Relaxed structures from a DFT study of Mo on Se's site in free-standing monolayer 2H-MoSe2

They can include metastable forms and reference structures, such as a clean host or a free molecule. Learned potentials proposed many of the starting structures, and made any amorphous part.

A slab (Mo37Se71, charge +1, net moment 1 μB), relaxed in HSE06:
108
Lattice="19.6876 0 0 -9.8438 17.05 0 0 0 19" pbc="T T F"
Se 0.009 1.889 7.706
Se 3.35 1.866 7.83
Se 1.631 4.796 7.845
Se -8.144 16.058 7.83
Se 8.146 16.081 7.845
Se 16.426 1.91 7.921
Se -1.645 4.711 7.921
Se 4.931 4.74 7.947
Se -0.009 7.601 7.942
Se 9.844 13.251 7.947
Se -4.877 16.077 7.923
Se 4.897 16.099 7.942
Se 6.574 1.91 7.962
Se 9.853 1.903 7.984
Se 13.135 1.905 7.974
Se 8.21 4.74 7.983
Se 11.487 4.739 7.989
Se 14.762 4.738 7.967
Se -3.286 7.563 7.975
Se 3.287 7.581 7.963
Se 6.567 7.579 7.983
Se 9.847 7.576 7.992
Se 13.124 7.574 7.99
Se -4.925 10.408 7.984
Se -1.645 10.42 7.974
Se 1.643 10.423 7.972
Se 4.926 10.417 7.982
Se 8.204 10.415 7.983
Se 11.484 10.411 7.983
Se -6.57 13.243 7.962
Se -3.275 13.247 7.968
Se 0.002 13.26 7.975
Se 3.279 13.257 7.972
Se 6.563 13.254 7.963
Se -1.626 16.104 7.968
Se 1.638 16.106 7.974
Mo 0.036 0.038 9.377
Mo 1.626 2.791 9.377
Mo 16.41 0.02 9.55
Mo -1.507 2.764 9.529
Mo -0.016 5.669 9.55
Mo -6.554 17.045 9.518
Mo 6.559 0.003 9.601
Mo 9.846 0.004 9.628
Mo 13.132 0.004 9.615
Mo 4.884 2.843 9.578
Mo 8.201 2.845 9.63
Mo 11.497 2.844 9.635
Mo 14.803 2.848 9.607
Mo 16.419 5.647 9.608
Mo 3.265 5.65 9.576
Mo 6.555 5.677 9.626
Mo 9.845 5.683 9.642
Mo 13.133 5.679 9.637
Mo -1.641 8.516 9.616
Mo 1.637 8.515 9.609
Mo 4.919 8.517 9.63
Mo 8.205 8.524 9.639
Mo 11.485 8.524 9.643
Mo 14.77 8.513 9.636
Mo -3.284 11.362 9.628
Mo -0.001 11.363 9.625
Mo 3.284 11.365 9.628
Mo 6.568 11.373 9.63
Mo 9.845 11.376 9.626
Mo 13.121 11.367 9.63
Mo -8.223 14.241 9.578
Mo -4.926 14.209 9.601
Mo -1.643 14.209 9.621
Mo 1.643 14.211 9.625
Mo 4.929 14.217 9.609
Mo 8.223 14.239 9.577
Se 3.161 1.853 11.214
Se 6.524 1.9 11.249
Se 16.52 1.888 11.215
Se -1.578 4.64 11.215
Se 1.56 4.612 11.159
Se 4.888 4.721 11.247
Se -0.001 7.541 11.24
Se -6.587 13.292 11.249
Se 9.84 13.297 11.247
Se -4.942 16.114 11.224
Se 4.953 16.122 11.24
Se -8.228 16.228 11.214
Se 8.27 16.234 11.159
Mo 0.462 1.628 11.288
Se 9.847 1.896 11.281
Se 13.164 1.896 11.268
Se 8.194 4.734 11.285
Se 11.493 4.733 11.291
Se 14.791 4.721 11.275
Se -3.263 7.543 11.268
Se 3.262 7.535 11.252
Se 6.555 7.571 11.283
Se 9.844 7.578 11.294
Se 13.132 7.572 11.291
Se -4.922 10.416 11.282
Se -1.64 10.408 11.274
Se 1.64 10.406 11.271
Se 4.923 10.419 11.279
Se 8.206 10.429 11.283
Se 11.482 10.429 11.286
Se -3.292 13.266 11.267
Se -0.001 13.261 11.273
Se 3.293 13.268 11.271
Se 6.59 13.299 11.252
Se -1.65 16.109 11.267
Se 1.65 16.108 11.274

A slab (Mo37Se71, net moment 2 μB), relaxed in HSE06:
108
Lattice="19.6876 0 0 -9.8438 17.05 0 0 0 19" pbc="T T F"
Se -0.001 1.895 7.687
Se 3.312 1.88 7.818
Se 16.378 1.883 7.823
Se -1.645 4.767 7.822
Se 1.642 4.768 7.82
Se -8.177 16.083 7.819
Se 8.177 16.086 7.821
Se 6.568 1.901 7.907
Se 9.844 1.9 7.924
Se 13.12 1.901 7.908
Se 4.926 4.739 7.899
Se 8.205 4.739 7.928
Se 11.482 4.739 7.928
Se 14.76 4.739 7.9
Se -3.29 7.579 7.908
Se -0.001 7.609 7.878
Se 3.289 7.578 7.908
Se 6.565 7.578 7.928
Se 9.843 7.578 7.935
Se 13.121 7.578 7.928
Se -4.927 10.416 7.923
Se -1.645 10.426 7.911
Se 1.645 10.426 7.911
Se 4.927 10.417 7.925
Se 8.204 10.417 7.928
Se 11.482 10.416 7.928
Se -6.566 13.253 7.906
Se -3.277 13.254 7.91
Se 0.001 13.261 7.914
Se 3.278 13.255 7.912
Se 6.566 13.254 7.909
Se 9.843 13.256 7.899
Se -4.893 16.086 7.876
Se -1.632 16.103 7.91
Se 1.634 16.103 7.911
Se 4.895 16.088 7.879
Mo 0.003 0.066 9.394
Mo -1.583 2.809 9.398
Mo 1.585 2.807 9.392
Mo 6.56 0 9.548
Mo 16.404 0 9.489
Mo 4.896 2.839 9.531
Mo 14.792 2.841 9.533
Mo -3.268 5.662 9.532
Mo -0.002 5.686 9.488
Mo 3.265 5.66 9.532
Mo -1.64 8.522 9.549
Mo 1.639 8.522 9.55
Mo -8.214 14.231 9.531
Mo -4.923 14.21 9.548
Mo 8.215 14.233 9.533
Mo -6.559 17.047 9.485
Mo 9.844 0.001 9.567
Mo 13.128 0.001 9.55
Mo 8.197 2.842 9.572
Mo 11.49 2.842 9.573
Mo 6.554 5.679 9.571
Mo 9.843 5.683 9.583
Mo 13.132 5.679 9.572
Mo -4.919 8.52 9.572
Mo 4.918 8.519 9.573
Mo 8.202 8.525 9.583
Mo 11.484 8.525 9.583
Mo -6.566 11.372 9.572
Mo -3.282 11.366 9.566
Mo 0 11.365 9.563
Mo 3.282 11.366 9.568
Mo 6.566 11.372 9.573
Mo 9.843 11.375 9.571
Mo -1.641 14.209 9.562
Mo 1.642 14.209 9.563
Mo 4.924 14.211 9.55
Se 3.166 1.876 11.132
Se 16.521 1.88 11.135
Se -1.572 4.646 11.134
Se 1.566 4.642 11.133
Se -8.245 16.209 11.132
Se 8.248 16.214 11.134
Se 6.527 1.893 11.199
Se 9.843 1.893 11.22
Se 13.161 1.894 11.201
Se 4.891 4.718 11.196
Se 8.193 4.731 11.226
Se 11.493 4.732 11.227
Se 14.795 4.72 11.198
Se -3.264 7.547 11.2
Se 3.262 7.546 11.2
Se -0.001 7.551 11.178
Se 6.553 7.571 11.226
Se 9.843 7.578 11.234
Se 13.133 7.572 11.226
Se -4.921 10.42 11.22
Se -1.64 10.411 11.21
Se 1.639 10.41 11.21
Se 4.92 10.42 11.221
Se 8.204 10.43 11.227
Se 11.484 10.43 11.226
Se -6.579 13.292 11.199
Se -3.288 13.267 11.209
Se 0 13.261 11.212
Se 3.288 13.267 11.211
Se 6.581 13.293 11.201
Se 9.844 13.296 11.197
Se -4.944 16.115 11.176
Se -1.649 16.106 11.209
Se 1.649 16.106 11.21
Se 4.945 16.117 11.179
Mo 0.017 1.89 11.313

A slab (Mo37Se71, net moment 2 μB), relaxed in HSE06:
108
Lattice="19.6876 0 0 -9.8438 17.05 0 0 0 19" pbc="T T F"
Se 0 1.894 7.689
Se 3.329 1.873 7.808
Se 16.387 1.889 7.827
Se -1.646 4.757 7.826
Se 1.639 4.761 7.824
Se -8.161 16.071 7.808
Se 8.182 16.092 7.825
Se 6.578 1.898 7.899
Se 9.85 1.896 7.917
Se 13.123 1.897 7.902
Se 4.924 4.738 7.903
Se 8.204 4.739 7.925
Se 11.48 4.738 7.921
Se 14.757 4.741 7.89
Se -3.285 7.578 7.901
Se 0.005 7.599 7.884
Se 3.291 7.567 7.921
Se 6.564 7.577 7.934
Se 9.841 7.579 7.933
Se 13.12 7.58 7.921
Se -4.921 10.413 7.916
Se -1.634 10.419 7.909
Se 1.654 10.417 7.919
Se 4.932 10.413 7.936
Se 8.204 10.418 7.934
Se 11.482 10.417 7.925
Se -6.558 13.245 7.898
Se -3.265 13.246 7.902
Se 0.013 13.254 7.914
Se 3.29 13.251 7.919
Se 6.576 13.258 7.921
Se 9.843 13.258 7.903
Se -4.877 16.076 7.864
Se -1.619 16.096 7.903
Se 1.644 16.097 7.91
Se 4.907 16.088 7.885
Mo 0.028 0.062 9.386
Mo -1.583 2.809 9.412
Mo 1.6 2.787 9.384
Mo 13.134 0 9.55
Mo 16.409 0.012 9.495
Mo 4.907 2.833 9.526
Mo 14.788 2.845 9.526
Mo 3.261 5.646 9.542
Mo -0.01 5.675 9.494
Mo 16.415 5.663 9.526
Mo -1.637 8.517 9.549
Mo -8.203 14.224 9.526
Mo -4.912 14.203 9.538
Mo 8.225 14.244 9.543
Mo -6.542 17.038 9.472
Mo -3.272 17.044 9.538
Mo 8.203 2.838 9.566
Mo 11.493 2.841 9.565
Mo 6.555 5.675 9.574
Mo 9.844 5.682 9.579
Mo 13.13 5.68 9.563
Mo -4.917 8.518 9.565
Mo 1.641 8.513 9.559
Mo 4.921 8.514 9.584
Mo 8.204 8.524 9.587
Mo 11.486 8.525 9.578
Mo -6.559 11.368 9.566
Mo -3.275 11.361 9.561
Mo 0.007 11.36 9.565
Mo 3.288 11.363 9.577
Mo 6.571 11.373 9.584
Mo 9.847 11.376 9.574
Mo -1.632 14.203 9.557
Mo 1.65 14.206 9.565
Mo 4.932 14.213 9.559
Mo 0.008 17.048 9.562
Se 3.188 1.861 11.124
Se 16.508 1.897 11.135
Se -1.593 4.648 11.134
Se 1.549 4.615 11.141
Se -8.221 16.199 11.124
Se 8.263 16.242 11.142
Se 6.538 1.886 11.192
Se 9.85 1.89 11.214
Se 13.161 1.897 11.196
Se 4.895 4.707 11.199
Se 8.198 4.726 11.223
Se 11.495 4.731 11.219
Se 14.789 4.723 11.191
Se -3.266 7.546 11.196
Se -0.004 7.543 11.184
Se 3.262 7.535 11.209
Se 6.558 7.566 11.233
Se 9.848 7.575 11.232
Se 13.135 7.571 11.219
Se -4.916 10.416 11.214
Se -1.637 10.406 11.209
Se 1.642 10.405 11.217
Se 4.926 10.417 11.231
Se 8.211 10.429 11.233
Se 11.49 10.429 11.223
Se -6.567 13.286 11.192
Se -3.28 13.261 11.203
Se 0.006 13.258 11.212
Se 3.295 13.267 11.217
Se 6.591 13.299 11.21
Se 9.856 13.298 11.199
Se -4.93 16.107 11.165
Se -1.64 16.102 11.203
Se 1.655 16.106 11.209
Se 4.951 16.124 11.184
Mo 0.122 1.83 11.312

A slab (Mo37Se71, charge -1, net moment 3 μB), relaxed in HSE06:
108
Lattice="19.6876 0 0 -9.8438 17.05 0 0 0 19" pbc="T T F"
Se 0 1.893 7.687
Se 3.316 1.878 7.736
Se 16.373 1.878 7.737
Se -1.644 4.772 7.737
Se 1.645 4.772 7.737
Se -8.172 16.079 7.736
Se 8.173 16.079 7.737
Se 6.572 1.894 7.817
Se 9.844 1.894 7.833
Se 13.117 1.894 7.817
Se 4.926 4.737 7.811
Se 8.205 4.735 7.835
Se 11.483 4.735 7.835
Se 14.763 4.737 7.811
Se -3.285 7.584 7.817
Se 0 7.603 7.798
Se 3.286 7.584 7.817
Se 6.564 7.578 7.835
Se 9.844 7.577 7.841
Se 13.125 7.578 7.835
Se -4.922 10.418 7.834
Se -1.642 10.426 7.825
Se 1.642 10.426 7.825
Se 4.923 10.418 7.834
Se 8.203 10.417 7.835
Se 11.486 10.417 7.835
Se -6.558 13.252 7.817
Se -3.275 13.254 7.825
Se 0.001 13.259 7.829
Se 3.276 13.255 7.825
Se 6.559 13.252 7.818
Se 9.844 13.256 7.811
Se -4.898 16.088 7.797
Se -1.633 16.099 7.824
Se 1.634 16.099 7.825
Se 4.899 16.088 7.798
Mo 0.001 0.006 9.328
Mo -1.633 2.836 9.329
Mo 1.634 2.836 9.329
Mo 4.909 2.834 9.443
Mo 14.78 2.834 9.443
Mo -3.269 5.673 9.444
Mo 0.001 5.685 9.411
Mo 3.269 5.673 9.443
Mo -8.204 14.222 9.443
Mo 8.205 14.222 9.444
Mo -6.559 17.047 9.41
Mo 6.56 17.047 9.41
Mo 8.2 2.838 9.48
Mo 11.489 2.838 9.48
Mo 6.558 5.679 9.477
Mo 9.844 5.68 9.487
Mo 13.131 5.679 9.477
Mo -4.917 8.522 9.481
Mo -1.639 8.525 9.464
Mo 1.64 8.525 9.464
Mo 4.918 8.522 9.481
Mo 8.202 8.525 9.488
Mo 11.486 8.525 9.488
Mo -6.562 11.37 9.481
Mo -3.279 11.366 9.48
Mo 0 11.366 9.478
Mo 3.28 11.366 9.48
Mo 6.563 11.37 9.481
Mo 9.844 11.371 9.477
Mo -4.919 14.207 9.464
Mo -1.64 14.207 9.477
Mo 1.641 14.207 9.478
Mo 4.92 14.207 9.464
Mo -3.279 17.047 9.463
Mo 0.001 17.047 9.479
Mo 3.28 17.047 9.464
Se 3.185 1.886 11.054
Se 6.534 1.892 11.112
Se 9.844 1.891 11.129
Se 13.155 1.892 11.112
Se 16.504 1.887 11.054
Se -1.586 4.654 11.054
Se 1.587 4.653 11.054
Se 4.896 4.719 11.103
Se 8.195 4.73 11.131
Se 11.494 4.731 11.131
Se 14.793 4.719 11.103
Se -3.265 7.552 11.113
Se 0 7.552 11.095
Se 3.266 7.551 11.113
Se 6.555 7.571 11.131
Se 9.844 7.576 11.137
Se 13.134 7.571 11.131
Se -4.92 10.419 11.13
Se -1.639 10.411 11.125
Se 1.64 10.411 11.125
Se 4.921 10.419 11.13
Se 8.204 10.428 11.132
Se 11.484 10.428 11.131
Se -6.576 13.285 11.113
Se -3.286 13.265 11.124
Se 0 13.26 11.127
Se 3.287 13.265 11.125
Se 6.577 13.285 11.113
Se 9.844 13.29 11.103
Se -4.943 16.114 11.094
Se -1.647 16.104 11.124
Se 1.648 16.104 11.124
Se 4.943 16.114 11.094
Se -8.245 16.189 11.053
Se 8.247 16.189 11.054
Mo 0 1.891 11.313

A slab (Mo37Se71, charge +2), relaxed in rev-vdW-DF2:
108
Lattice="19.8217 0 0 -9.9108 17.1661 0 0 0 19" pbc="T T F"
Se 0.006 1.904 7.67
Se 3.376 1.869 7.822
Se 1.64 4.862 7.806
Se -8.191 16.169 7.824
Se 8.172 16.176 7.807
Se 16.546 1.923 7.928
Se -1.652 4.737 7.928
Se 4.973 4.772 7.918
Se 3.312 7.646 7.931
Se -0.016 7.667 7.923
Se 1.646 10.503 7.95
Se 6.597 13.336 7.931
Se 9.917 13.334 7.918
Se 3.289 13.35 7.95
Se -4.924 16.194 7.94
Se 4.915 16.207 7.923
Se 6.625 1.919 7.955
Se 9.922 1.917 7.978
Se 13.227 1.921 7.968
Se 8.276 4.769 7.965
Se 11.574 4.769 7.979
Se 14.87 4.766 7.964
Se -3.309 7.612 7.968
Se 6.619 7.63 7.952
Se 9.923 7.622 7.97
Se 13.22 7.619 7.98
Se -4.958 10.477 7.978
Se -1.666 10.496 7.966
Se 4.957 10.489 7.95
Se 8.264 10.48 7.952
Se 11.571 10.476 7.965
Se -6.609 13.331 7.956
Se -3.309 13.346 7.971
Se -0.011 13.358 7.967
Se -1.65 16.219 7.971
Se 1.64 16.222 7.966
Mo -0.001 0.008 9.371
Mo 1.646 2.858 9.369
Mo 3.293 0.006 9.559
Mo 6.593 0.011 9.632
Mo 9.907 0.009 9.649
Mo 13.219 0.006 9.629
Mo 16.516 0.005 9.554
Mo -1.483 2.764 9.574
Mo 4.921 2.867 9.586
Mo 8.259 2.869 9.645
Mo 14.909 2.862 9.628
Mo -3.283 5.685 9.628
Mo -0.007 5.721 9.553
Mo 3.292 5.698 9.565
Mo 6.605 5.719 9.622
Mo -1.655 8.577 9.629
Mo 1.649 8.58 9.607
Mo 4.958 8.577 9.621
Mo 8.265 8.58 9.635
Mo -3.314 11.443 9.649
Mo -0.006 11.444 9.635
Mo 3.304 11.443 9.625
Mo 6.613 11.444 9.621
Mo 9.912 11.447 9.623
Mo 13.208 11.441 9.645
Mo -4.973 14.312 9.632
Mo -1.663 14.312 9.645
Mo 1.649 14.31 9.635
Mo 4.957 14.309 9.607
Mo 8.274 14.327 9.565
Mo 11.54 14.333 9.587
Mo 11.578 2.865 9.653
Mo 9.917 5.721 9.65
Mo 13.228 5.714 9.655
Mo 11.566 8.578 9.65
Mo 14.87 8.568 9.653
Mo 0.487 1.63 11.158
Se 1.592 4.677 11.184
Se 8.308 16.308 11.185
Se 3.199 1.9 11.26
Se 6.568 1.928 11.293
Se 9.914 1.915 11.323
Se 13.254 1.907 11.311
Se 16.633 1.88 11.259
Se -1.571 4.684 11.259
Se 4.927 4.769 11.268
Se 8.25 4.775 11.316
Se 11.571 4.767 11.329
Se 14.898 4.75 11.319
Se -3.283 7.596 11.311
Se 0.007 7.603 11.27
Se 3.291 7.593 11.268
Se 6.603 7.626 11.301
Se 9.91 7.63 11.322
Se 13.22 7.622 11.33
Se -4.96 10.484 11.323
Se -1.652 10.482 11.312
Se 1.655 10.48 11.296
Se 4.958 10.488 11.296
Se 8.259 10.496 11.301
Se 11.552 10.495 11.316
Se -6.645 13.376 11.294
Se -3.321 13.358 11.316
Se -0.002 13.353 11.311
Se 3.314 13.354 11.296
Se 6.632 13.38 11.268
Se 9.896 13.376 11.268
Se -4.986 16.23 11.285
Se -1.666 16.224 11.315
Se 1.659 16.217 11.312
Se 4.982 16.219 11.27
Se -8.305 16.31 11.261

A slab (Mo37Se71, charge +1, net moment 1 μB), relaxed in rev-vdW-DF2:
108
Lattice="19.8217 0 0 -9.9108 17.1661 0 0 0 19" pbc="T T F"
Se 0.001 1.907 7.676
Se 3.373 1.875 7.817
Se 1.639 4.832 7.832
Se -8.196 16.169 7.817
Se 8.197 16.192 7.832
Se 6.622 1.919 7.946
Se 16.53 1.923 7.902
Se -1.66 4.75 7.902
Se 4.962 4.772 7.931
Se 14.859 4.773 7.95
Se 3.308 7.634 7.948
Se -0.011 7.655 7.928
Se -6.61 13.333 7.946
Se 6.606 13.345 7.948
Se 9.911 13.344 7.931
Se -4.905 16.183 7.907
Se 4.928 16.209 7.928
Se 9.918 1.916 7.969
Se 13.22 1.918 7.958
Se 8.264 4.773 7.968
Se 11.562 4.773 7.973
Se -3.31 7.619 7.958
Se 6.61 7.631 7.968
Se 9.912 7.629 7.976
Se 13.211 7.628 7.973
Se -4.959 10.48 7.969
Se -1.657 10.492 7.96
Se 1.654 10.495 7.958
Se 4.959 10.488 7.968
Se 8.259 10.487 7.968
Se 11.561 10.484 7.968
Se -3.296 13.337 7.955
Se 3.301 13.348 7.958
Se 0.002 13.35 7.962
Se -1.636 16.213 7.955
Se 1.648 16.216 7.96
Mo 0.033 0.05 9.383
Mo 1.625 2.807 9.383
Mo -1.527 2.789 9.537
Mo -6.593 17.158 9.526
Mo 6.605 0.003 9.61
Mo 9.913 0.005 9.637
Mo 13.22 0.007 9.623
Mo 16.52 0.023 9.557
Mo 4.919 2.857 9.583
Mo 8.256 2.865 9.638
Mo 11.573 2.865 9.643
Mo 14.899 2.867 9.612
Mo -0.02 5.709 9.557
Mo 3.282 5.689 9.582
Mo 6.598 5.716 9.633
Mo 9.91 5.723 9.649
Mo 13.22 5.719 9.643
Mo 16.529 5.69 9.612
Mo -1.655 8.575 9.624
Mo 1.647 8.573 9.617
Mo 4.951 8.575 9.638
Mo 8.259 8.583 9.647
Mo 11.561 8.584 9.649
Mo 14.868 8.572 9.643
Mo -3.307 11.44 9.637
Mo -0.001 11.441 9.634
Mo 3.305 11.443 9.636
Mo 13.209 11.445 9.638
Mo 6.612 11.452 9.638
Mo 9.911 11.455 9.633
Mo -8.273 14.339 9.583
Mo -4.959 14.305 9.61
Mo -1.654 14.306 9.631
Mo 1.654 14.308 9.634
Mo 4.961 14.315 9.617
Mo 8.277 14.341 9.582
Se 3.185 1.868 11.236
Se 16.629 1.907 11.246
Se 1.568 4.643 11.189
Se -1.596 4.673 11.246
Se -8.285 16.335 11.236
Se 8.326 16.348 11.189
Mo 0.419 1.665 11.264
Se 6.568 1.913 11.28
Se 9.913 1.91 11.312
Se 13.252 1.912 11.298
Se 4.919 4.75 11.275
Se 8.247 4.767 11.315
Se 11.569 4.767 11.32
Se 14.889 4.755 11.301
Se -3.289 7.595 11.298
Se -0.004 7.592 11.27
Se 3.282 7.584 11.283
Se 6.599 7.622 11.313
Se 9.909 7.63 11.324
Se 13.219 7.625 11.32
Se -4.957 10.488 11.312
Se -1.652 10.479 11.305
Se 1.651 10.477 11.302
Se 4.956 10.49 11.309
Se 8.261 10.502 11.313
Se 11.558 10.501 11.315
Se -6.632 13.383 11.28
Se -3.314 13.356 11.299
Se 0 13.352 11.304
Se 3.315 13.359 11.302
Se 6.636 13.392 11.282
Se 9.909 13.392 11.274
Se -4.974 16.223 11.257
Se -1.661 16.219 11.299
Se 1.661 16.219 11.305
Se 4.986 16.234 11.27

A slab (Mo37Se71, net moment 2 μB), relaxed in rev-vdW-DF2:
108
Lattice="19.8217 0 0 -9.9108 17.1661 0 0 0 19" pbc="T T F"
Se 0.001 1.912 7.689
Se 3.336 1.901 7.846
Se 16.483 1.897 7.844
Se -8.217 16.194 7.834
Se 8.217 16.191 7.835
Se 6.619 1.913 7.926
Se 9.911 1.912 7.945
Se 13.202 1.913 7.926
Se -1.649 4.789 7.855
Se 1.655 4.787 7.857
Se 4.963 4.776 7.922
Se 14.862 4.774 7.924
Se -3.308 7.626 7.942
Se 3.311 7.628 7.939
Se 0.001 7.651 7.914
Se -1.655 10.49 7.945
Se 1.655 10.491 7.944
Se -6.609 13.344 7.936
Se -3.299 13.34 7.939
Se -0.001 13.345 7.942
Se 3.298 13.34 7.939
Se 6.609 13.342 7.936
Se 9.911 13.353 7.926
Se -4.919 16.194 7.896
Se -1.642 16.208 7.934
Se 1.64 16.208 7.934
Se 4.917 16.192 7.896
Se 8.263 4.775 7.952
Se 11.562 4.774 7.953
Se 6.612 7.634 7.956
Se 9.913 7.634 7.963
Se 13.213 7.633 7.958
Se -4.959 10.486 7.957
Se 4.96 10.486 7.955
Se 8.262 10.492 7.958
Se 11.562 10.492 7.959
Mo -0.002 0.076 9.418
Mo -1.592 2.806 9.448
Mo 3.321 0.005 9.528
Mo 16.5 0.002 9.528
Mo 1.589 2.807 9.455
Mo 0.003 5.715 9.547
Mo 6.609 0 9.593
Mo 9.91 0 9.612
Mo 13.212 -0.001 9.593
Mo 4.939 2.861 9.573
Mo 8.255 2.861 9.616
Mo 11.567 2.861 9.617
Mo 14.884 2.858 9.573
Mo -3.284 5.692 9.584
Mo 3.29 5.695 9.583
Mo 6.603 5.72 9.619
Mo 9.912 5.723 9.631
Mo 13.223 5.718 9.62
Mo -4.95 8.576 9.628
Mo -1.648 8.574 9.607
Mo 1.651 8.575 9.606
Mo 4.953 8.577 9.626
Mo 8.26 8.587 9.635
Mo 11.564 8.587 9.635
Mo -3.304 11.441 9.622
Mo 0 11.439 9.617
Mo 3.304 11.441 9.62
Mo -6.609 11.452 9.626
Mo 6.61 11.451 9.626
Mo 9.911 11.46 9.623
Mo -8.268 14.34 9.578
Mo -4.955 14.309 9.597
Mo -1.652 14.304 9.612
Mo 1.651 14.304 9.612
Mo 4.954 14.308 9.597
Mo 8.267 14.338 9.578
Se 3.202 1.897 11.201
Se 16.621 1.894 11.2
Se -1.578 4.655 11.209
Se 1.586 4.659 11.21
Se -4.972 16.23 11.247
Se 4.97 16.227 11.247
Se -8.297 16.347 11.193
Se 8.296 16.347 11.196
Mo -0.022 1.785 11.311
Se 6.575 1.907 11.266
Se 9.91 1.906 11.288
Se 13.246 1.906 11.267
Se 4.93 4.748 11.267
Se 14.896 4.746 11.267
Se 8.251 4.763 11.295
Se 11.572 4.763 11.296
Se -3.283 7.589 11.277
Se 0.002 7.594 11.26
Se 3.287 7.592 11.276
Se 6.601 7.623 11.299
Se 9.912 7.63 11.307
Se 13.223 7.622 11.301
Se -4.954 10.491 11.297
Se -1.65 10.478 11.288
Se 1.651 10.478 11.287
Se 4.955 10.49 11.296
Se 8.262 10.505 11.301
Se 11.562 10.505 11.301
Se -6.625 13.391 11.272
Se -3.311 13.358 11.283
Se 0 13.351 11.286
Se 3.31 13.357 11.283
Se 6.625 13.389 11.272
Se 9.911 13.4 11.266
Se -1.659 16.217 11.279
Se 1.658 16.216 11.279

A slab (Mo37Se71, charge -1, net moment 3 μB), relaxed in rev-vdW-DF2:
108
Lattice="19.8217 0 0 -9.9108 17.1661 0 0 0 19" pbc="T T F"
Se -0.001 1.908 7.704
Se 3.33 1.893 7.782
Se 16.491 1.893 7.781
Se -1.653 4.799 7.781
Se 1.652 4.798 7.783
Se 14.866 4.769 7.849
Se 0 7.655 7.836
Se -8.233 16.197 7.783
Se -4.933 16.199 7.835
Se 4.934 16.199 7.835
Se 8.235 16.197 7.782
Se 6.611 1.908 7.857
Se 9.91 1.908 7.871
Se 13.209 1.908 7.856
Se 4.954 4.769 7.851
Se 8.258 4.767 7.873
Se 11.562 4.767 7.872
Se -3.306 7.634 7.856
Se 3.306 7.633 7.858
Se 6.606 7.63 7.873
Se 9.91 7.63 7.877
Se 13.215 7.63 7.872
Se -4.956 10.49 7.871
Se -1.653 10.497 7.862
Se 1.654 10.496 7.863
Se 4.956 10.49 7.872
Se 8.258 10.491 7.873
Se 11.564 10.491 7.873
Se -6.605 13.347 7.858
Se -3.299 13.347 7.862
Se 3.3 13.347 7.862
Se 6.606 13.347 7.858
Se 0 13.351 7.865
Se 9.911 13.352 7.851
Se -1.646 16.21 7.862
Se 1.646 16.21 7.862
Mo 0.001 0.034 9.402
Mo -1.624 2.845 9.4
Mo 1.622 2.844 9.401
Mo 3.308 -0.002 9.476
Mo 16.516 -0.002 9.475
Mo 4.936 2.855 9.507
Mo 8.253 2.858 9.541
Mo 11.568 2.858 9.54
Mo 14.884 2.854 9.505
Mo -3.289 5.71 9.505
Mo -0.001 5.726 9.476
Mo 3.288 5.709 9.508
Mo 6.599 5.718 9.538
Mo 9.91 5.72 9.546
Mo 13.221 5.718 9.536
Mo -4.95 8.58 9.541
Mo -1.65 8.584 9.525
Mo 1.65 8.584 9.526
Mo 4.95 8.58 9.542
Mo 8.257 8.584 9.547
Mo 11.564 8.584 9.546
Mo -3.302 11.445 9.539
Mo 0 11.444 9.537
Mo 3.302 11.445 9.54
Mo -6.607 11.45 9.541
Mo 6.607 11.45 9.542
Mo 9.911 11.453 9.538
Mo -8.262 14.324 9.507
Mo -4.954 14.306 9.526
Mo -1.651 14.305 9.537
Mo 1.652 14.305 9.536
Mo 4.955 14.307 9.525
Mo 8.263 14.325 9.507
Mo -3.304 17.164 9.525
Mo 0 17.164 9.539
Mo 3.304 17.164 9.525
Se 3.193 1.898 11.146
Se 16.628 1.898 11.145
Se -1.59 4.678 11.145
Se 1.587 4.677 11.145
Se -8.305 16.313 11.146
Se 8.307 16.314 11.145
Se 6.575 1.906 11.197
Se 9.911 1.905 11.211
Se 13.246 1.906 11.196
Se 4.927 4.752 11.191
Se 8.25 4.764 11.213
Se 11.571 4.764 11.212
Se 14.894 4.752 11.189
Se -3.287 7.602 11.196
Se -0.001 7.606 11.181
Se 3.286 7.602 11.198
Se 6.599 7.624 11.214
Se 9.911 7.629 11.217
Se 13.223 7.624 11.212
Se -4.953 10.491 11.212
Se -1.65 10.483 11.206
Se 1.651 10.484 11.207
Se 4.954 10.492 11.212
Se 8.26 10.5 11.214
Se 11.562 10.5 11.213
Se -6.622 13.379 11.197
Se -3.308 13.356 11.206
Se 0 13.351 11.208
Se 3.309 13.357 11.206
Se 6.623 13.38 11.197
Se 9.911 13.384 11.191
Se -4.976 16.224 11.182
Se -1.658 16.215 11.206
Se 1.659 16.215 11.206
Se 4.977 16.225 11.18
Mo -0.005 1.909 11.296
